Relaxed point defects in SnS2 (P-3m1)

Each is one defect in a periodic cell, named by the atoms that it adds and removes. Nearby atoms may have rearranged, and its site needn't be the most stable one. Unless it was free, the lattice is the bulk crystal's, which may come from another functional.

One S vacancy (S47Sn24), relaxed in HSE06+D3(BJ):
71
Lattice="0 0 11.4592 10.8869 6.2855 0 -10.8869 6.2855 0" pbc="T T T"
Sn -3.687 6.326 0.03
Sn -1.852 9.384 0.009
Sn 1.82 9.359 0.03
Sn 5.386 9.418 0.009
Sn 0.001 6.224 0.053
Sn -7.311 6.318 0.053
Sn 1.302 2.847 0.98
S -3.535 2.127 1.384
S -1.867 5.18 1.449
S 9.147 5.305 1.384
S 1.738 11.508 1.449
S -5.467 5.219 1.463
S 5.469 5.253 1.468
S 3.627 8.322 1.456
S -3.681 8.41 1.456
S -0.028 8.371 1.463
S 1.818 5.317 1.571
S -7.188 8.345 1.571
S -1.8 1.057 4.269
S 1.8 1.064 4.276
S -3.632 4.192 4.294
S 0.007 4.171 4.276
S 3.634 4.194 4.302
S -5.424 7.333 4.297
S -1.818 7.327 4.284
S 5.445 7.345 4.28
S 1.824 7.35 4.297
S -3.618 10.472 4.28
S 0 10.474 4.294
S 3.621 10.477 4.284
Sn -0.003 0.004 5.733
Sn -5.443 3.146 5.737
Sn -1.813 3.139 5.733
Sn -7.253 6.29 5.721
Sn 0.006 6.288 5.721
Sn 3.633 6.291 5.749
Sn 7.258 6.286 5.716
Sn -5.437 9.43 5.749
Sn -1.812 9.427 5.737
Sn 1.817 3.145 5.759
Sn -3.625 6.283 5.753
Sn 1.814 9.434 5.753
S 0 2.096 7.19
S -5.456 5.237 7.186
S -1.795 5.232 7.184
S 1.804 5.243 7.193
S 5.458 5.247 7.183
S 9.07 5.248 7.181
S -9.069 5.259 7.184
S -7.259 8.37 7.193
S -3.622 8.385 7.197
S -0.008 8.371 7.186
S 3.635 8.385 7.197
S 7.265 8.374 7.181
S -3.77 4.262 9.919
S -0.009 10.319 9.919
S -1.786 1.064 10.001
S 3.618 4.185 10.023
S -5.497 7.328 10.03
S -1.833 7.285 10.044
S 1.783 7.29 10.03
S 5.439 7.35 10.016
S -3.617 10.464 10.016
S 3.577 10.485 10.044
S 1.754 1.157 10.183
S 0.064 4.085 10.183
Sn -1.978 3.269 11.224
Sn 0.027 12.367 11.224
Sn 5.339 3.18 11.425
Sn 3.609 6.177 11.425
Sn 7.242 6.277 11.441
